Relaxed structures: Fm-3m TiN(100) on Fm-3m HfN(100)

9 cells of TiN(100) on 8 of HfN(100), with [01-1] along [001]; the film is strained by +0.5% and +0.5% in the plane and +0.0% along its normal. The learned potential PET-MAD placed the film on the substrate, for up to three pairs of terminations. DFT then relaxed up to 6 Å on each side of the interface, with the rest of the substrate held and the rest of the film rigid, and the same atoms of each slab alone.

The interface (48 Hf, 102 N and 54 Ti atoms), relaxed in r2SCAN+rVV10:
204
Lattice="6.3839 6.3839 0 -6.3839 6.3839 0 0 0 38.4" pbc="T T F"
N -3.185 3.192 6.855
N 0.007 3.192 6.855
N -6.377 6.384 6.855
N -3.185 6.384 6.855
N 0.007 6.384 6.855
N 3.198 6.384 6.855
N -3.185 9.576 6.855
N 0.007 9.576 6.855
Hf -1.591 1.596 7.056
Hf -4.783 4.788 7.056
Hf -1.591 4.788 7.056
Hf 1.601 4.788 7.056
Hf -4.783 7.98 7.056
Hf -1.591 7.98 7.056
Hf 1.601 7.98 7.056
Hf -1.591 11.172 7.056
N -1.592 1.595 9.194
Hf -3.19 3.191 9.215
Hf 0.002 3.191 9.215
N -4.784 4.787 9.194
N -1.592 4.787 9.194
N 1.6 4.787 9.194
Hf -6.382 6.383 9.215
Hf -3.19 6.383 9.215
Hf 0.002 6.383 9.215
Hf 3.194 6.383 9.215
N -4.784 7.979 9.194
N -1.592 7.979 9.194
N 1.6 7.979 9.194
Hf -3.19 9.575 9.215
Hf 0.002 9.575 9.215
N -1.592 11.171 9.194
N 0 0 11.467
Hf -1.596 1.596 11.467
Hf 1.596 1.596 11.467
N -3.192 3.192 11.467
N 0 3.192 11.467
N 3.192 3.192 11.467
Hf -4.788 4.788 11.467
Hf -1.596 4.788 11.467
Hf 1.596 4.788 11.467
Hf 4.788 4.788 11.467
N -3.192 6.384 11.467
N 0 6.384 11.467
N 3.192 6.384 11.467
Hf -1.596 7.98 11.467
Hf 1.596 7.98 11.467
N 0 9.576 11.467
Hf 0.003 0.003 13.736
N -1.596 1.596 13.664
N 1.595 1.596 13.678
Hf 0.003 3.189 13.736
Hf 3.188 3.189 13.736
N -4.789 4.789 13.664
N -1.597 4.788 13.664
N 1.595 4.787 13.664
N 4.787 4.788 13.664
Hf -3.196 6.387 13.736
N -1.598 7.98 13.664
N 1.595 7.98 13.658
Hf 0.003 6.388 13.766
Hf 3.188 6.388 13.766
Hf 0.003 9.572 13.766
Hf 3.188 9.572 13.766
Hf 1.595 7.98 15.907
Hf -1.52 1.596 15.952
Hf 1.595 1.596 16.03
Hf 1.595 4.711 15.952
Hf -1.597 4.788 15.957
Hf 4.787 4.788 15.957
Hf -4.789 4.865 15.952
Hf -1.674 7.98 15.952
N -3.192 3.193 16.05
N -0.007 3.198 16.094
N 3.196 3.198 16.094
N -3.188 6.378 16.094
N -0.002 6.383 16.05
N 3.192 6.383 16.05
N 6.377 6.378 16.094
N -0.002 9.577 16.05
N -1.597 4.788 18.13
N 4.787 4.788 18.13
N 1.595 1.596 18.171
N 1.595 4.792 18.171
Hf 0.023 6.408 18.175
Hf 3.167 6.408 18.175
N -1.594 7.98 18.171
N 4.783 7.98 18.171
Hf 0.023 9.552 18.175
Hf 3.167 9.552 18.174
N 1.595 11.168 18.171
N 1.595 7.98 18.287
Hf -0.033 3.224 18.494
Hf 3.222 3.224 18.494
Hf -3.161 6.352 18.494
Hf 6.351 6.352 18.494
N -0.492 3.681 20.739
N 3.679 3.681 20.739
N -2.705 5.893 20.739
N 5.892 5.893 20.74
N 1.593 5.861 20.921
N -0.525 7.979 20.921
N 3.711 7.979 20.921
N 1.593 10.097 20.921
N 1.593 1.595 21.028
Ti 1.593 7.979 20.992
Ti -0.54 1.595 21.107
Ti -2.656 3.729 21.093
Ti 1.594 3.728 21.108
Ti -4.791 5.846 21.107
Ti -0.541 5.845 21.093
Ti 3.728 5.845 21.093
Ti -2.657 7.979 21.108
Ti -0.541 10.113 21.093
N 1.594 7.979 23.036
N -0.538 1.595 23.076
Ti 1.593 1.595 23.103
N -2.665 3.721 23.062
Ti -0.53 3.718 23.091
N 1.594 3.727 23.076
Ti 3.717 3.718 23.092
N -4.79 5.847 23.076
Ti -2.667 5.856 23.091
N -0.532 5.853 23.062
Ti 1.593 5.888 23.093
N 3.719 5.853 23.062
Ti 5.854 5.856 23.091
N -2.659 7.979 23.076
Ti -0.497 7.979 23.093
Ti 3.684 7.979 23.093
N -0.532 10.105 23.062
Ti 1.593 10.07 23.093
Ti -2.659 3.726 25.149
Ti -0.537 5.848 25.149
Ti 3.725 5.848 25.149
Ti -0.537 10.11 25.149
Ti -0.532 1.595 25.159
N 1.594 1.595 25.2
N -0.538 3.726 25.185
Ti 1.594 3.72 25.159
N 3.725 3.726 25.185
N -2.659 5.847 25.185
N 1.594 5.85 25.19
N 5.846 5.848 25.185
Ti -4.79 5.853 25.159
Ti -2.665 7.979 25.159
N -0.535 7.979 25.19
Ti 1.594 7.979 25.156
N 3.722 7.979 25.19
N 1.594 10.108 25.19
N -0.533 1.594 27.254
Ti 1.593 1.595 27.284
N -2.661 3.722 27.254
Ti -0.535 3.723 27.284
N 1.595 3.722 27.254
Ti 3.721 3.723 27.284
N -4.789 5.85 27.254
Ti -2.663 5.851 27.284
N -0.533 5.85 27.254
Ti 1.593 5.851 27.284
N 3.723 5.85 27.254
Ti 5.849 5.851 27.284
N -2.661 7.978 27.254
Ti -0.535 7.979 27.284
N 1.595 7.978 27.254
Ti 3.721 7.979 27.284
N -0.533 10.106 27.254
Ti 1.593 10.107 27.284
Ti -0.535 1.593 29.36
Ti -2.663 3.721 29.36
N -0.533 3.721 29.38
Ti 1.593 3.721 29.36
Ti -4.791 5.849 29.36
N -2.661 5.849 29.38
Ti -0.535 5.849 29.36
N 1.595 5.849 29.38
Ti 3.721 5.849 29.36
N -4.789 7.977 29.38
Ti -2.663 7.977 29.36
N -0.533 7.977 29.38
Ti 1.593 7.977 29.36
N 3.723 7.977 29.38
N -2.661 10.105 29.38
Ti -0.535 10.105 29.36
N 1.595 10.105 29.38
N -0.533 12.233 29.38
Ti -0.533 3.72 31.355
Ti -2.661 5.848 31.355
Ti 1.595 5.848 31.355
Ti -4.788 7.976 31.355
Ti -0.533 7.976 31.355
Ti 3.723 7.976 31.355
Ti -2.661 10.104 31.355
Ti 1.595 10.104 31.355
Ti -0.533 12.232 31.355
N -0.532 1.595 31.532
N -2.66 3.723 31.532
N 1.596 3.723 31.532
N -4.788 5.851 31.532
N -0.532 5.851 31.532
N 3.724 5.851 31.532
N -2.66 7.979 31.532
N 1.596 7.979 31.532
N -0.532 10.107 31.532

The strained slab of Fm-3m TiN(100) alone (54 N and 54 Ti atoms), relaxed in r2SCAN+rVV10:
108
Lattice="6.3839 6.3839 0 -6.3839 6.3839 0 0 0 24" pbc="T T F"
N 1.594 1.596 6.715
N -0.534 3.724 6.715
N 3.722 3.724 6.715
N -2.662 5.852 6.714
N 1.594 5.852 6.714
N 5.85 5.852 6.714
N -0.534 7.98 6.715
N 3.722 7.98 6.715
N 1.594 10.108 6.715
Ti -0.534 1.596 6.878
Ti -2.662 3.724 6.878
Ti 1.594 3.724 6.878
Ti -4.79 5.852 6.878
Ti -0.534 5.852 6.879
Ti 3.722 5.852 6.878
Ti -2.662 7.98 6.878
Ti 1.594 7.98 6.878
Ti -0.534 10.108 6.879
N -0.534 1.596 8.839
N -2.662 3.724 8.839
N 1.594 3.724 8.839
N -4.79 5.852 8.839
N -0.534 5.852 8.839
N 3.722 5.852 8.839
N -2.662 7.98 8.839
N 1.594 7.98 8.839
N -0.534 10.108 8.839
Ti 1.594 1.596 8.901
Ti -0.534 3.724 8.901
Ti 3.722 3.724 8.901
Ti -2.662 5.852 8.901
Ti 1.594 5.852 8.901
Ti 5.85 5.852 8.901
Ti -0.534 7.98 8.901
Ti 3.722 7.98 8.901
Ti 1.594 10.108 8.901
Ti -0.534 1.596 10.942
Ti -2.662 3.724 10.942
Ti 1.594 3.724 10.941
Ti -4.79 5.852 10.941
Ti -0.534 5.852 10.941
Ti 3.722 5.852 10.941
Ti -2.662 7.98 10.941
Ti 1.594 7.98 10.941
Ti -0.534 10.108 10.942
N 1.594 1.596 10.984
N -0.534 3.724 10.984
N 3.722 3.724 10.984
N -2.662 5.852 10.984
N 1.594 5.852 10.984
N 5.85 5.852 10.984
N -0.534 7.98 10.984
N 3.722 7.98 10.984
N 1.594 10.108 10.984
N -0.533 1.596 13.042
N -2.66 3.724 13.042
N 1.595 3.723 13.042
N -4.788 5.851 13.042
N -0.533 5.851 13.042
N 3.723 5.851 13.042
N -2.66 7.979 13.042
N 1.595 7.979 13.042
N -0.533 10.107 13.042
Ti 1.593 1.596 13.071
Ti -0.535 3.724 13.071
Ti 3.721 3.724 13.071
Ti -2.663 5.852 13.071
Ti 1.593 5.852 13.071
Ti 5.849 5.852 13.071
Ti -0.535 7.98 13.071
Ti 3.721 7.98 13.071
Ti 1.593 10.108 13.071
Ti -0.534 1.594 15.148
Ti -2.662 3.722 15.148
Ti 1.594 3.722 15.148
Ti -4.79 5.85 15.148
Ti -0.534 5.85 15.148
Ti 3.722 5.85 15.148
Ti -2.662 7.978 15.148
Ti 1.594 7.978 15.148
Ti -0.534 10.106 15.148
N -0.533 3.722 15.168
N 1.595 5.85 15.168
N -2.661 5.85 15.168
N -4.789 7.978 15.168
N -0.533 7.978 15.168
N 3.723 7.978 15.168
N -2.661 10.106 15.168
N 1.595 10.106 15.168
N -0.533 12.234 15.168
Ti -0.532 3.721 17.143
Ti -2.66 5.849 17.143
Ti 1.596 5.849 17.143
Ti -4.788 7.977 17.143
Ti -0.532 7.977 17.143
Ti 3.724 7.977 17.143
Ti -2.66 10.105 17.143
Ti 1.596 10.105 17.143
Ti -0.532 12.233 17.143
N -0.531 1.596 17.319
N -2.659 3.724 17.319
N 1.597 3.724 17.319
N -4.787 5.852 17.319
N -0.531 5.852 17.319
N 3.725 5.852 17.319
N -2.659 7.98 17.319
N 1.597 7.98 17.319
N -0.531 10.108 17.319
